Hexagonal Er2SeTe2 from first principles

This crystal was built from Y2SeTe2 (P-6m2; itself a randomly generated crystal) by replacing Y by La, then replacing La by Er.

How was it computed?
The geometry is from PBE (420 eV cutoff) under symmetry constraints. Single-point runs followed with the hybrid HSEsol. Values from the machine-learned potential PET-OMat-S follow a separate relaxation.

Computing times, on virtual CPUs of a shared Intel Xeon (Granite Rapids) server
Method | k-points | One run
PBE | 8×8×4 | 2 min on 4 CPUs
HSEsol | 5×5×2 | 3.4 min on 4 CPUs
PET-OMat-S | n/a | under 1 s on 1 CPU
One run is the wall time to compute the 5-atom cell from scratch, at fixed geometry with those k-points, plus any analysis of its bands, orbitals and charges, which differs between methods.

The density of states is a broadened average over interpolated bands, and can be 20% or more from the value at the Fermi level itself. PBE: Without U the 4f levels lie too near the Fermi level. HSEsol: An open 4f shell can settle in one of several states, which need not be the lowest. The spins were started parallel, and another order may lie lower.

Where are the atoms?
The crystal is hexagonal (P-6m2). Its primitive cell in extended XYZ format, in Å:
5
Lattice="4.6873 0 0 -2.3437 4.0593 0 0 0 9.633" pbc="T T T"
Se 0 0 4.816
Er 0 2.706 0
Er 2.344 1.353 4.816
Te 2.344 1.353 1.693
Te 2.344 1.353 7.94

What does the calculation predict?
Property | Method and value
Formation energy (eV/atom) | PBE gives −1.260, PET-OMat-S gives −1.342
Spin moment per atom (μB) | PBE gives 1.08, HSEsol gives 1.20
Volume per atom (Å³) | PBE gives 36.66, PET-OMat-S gives 35.29
Bulk modulus (GPa) | PET-OMat-S gives 46
Density of states at E_F (states/eV per atom) | PBE gives 2.16

It has no band gap in PBE, and the states at the Fermi level are mainly Er f.

What is known of its stability?
At 0 K, PET-OMat-S finds no imaginary vibration in a supercell of 20 atoms.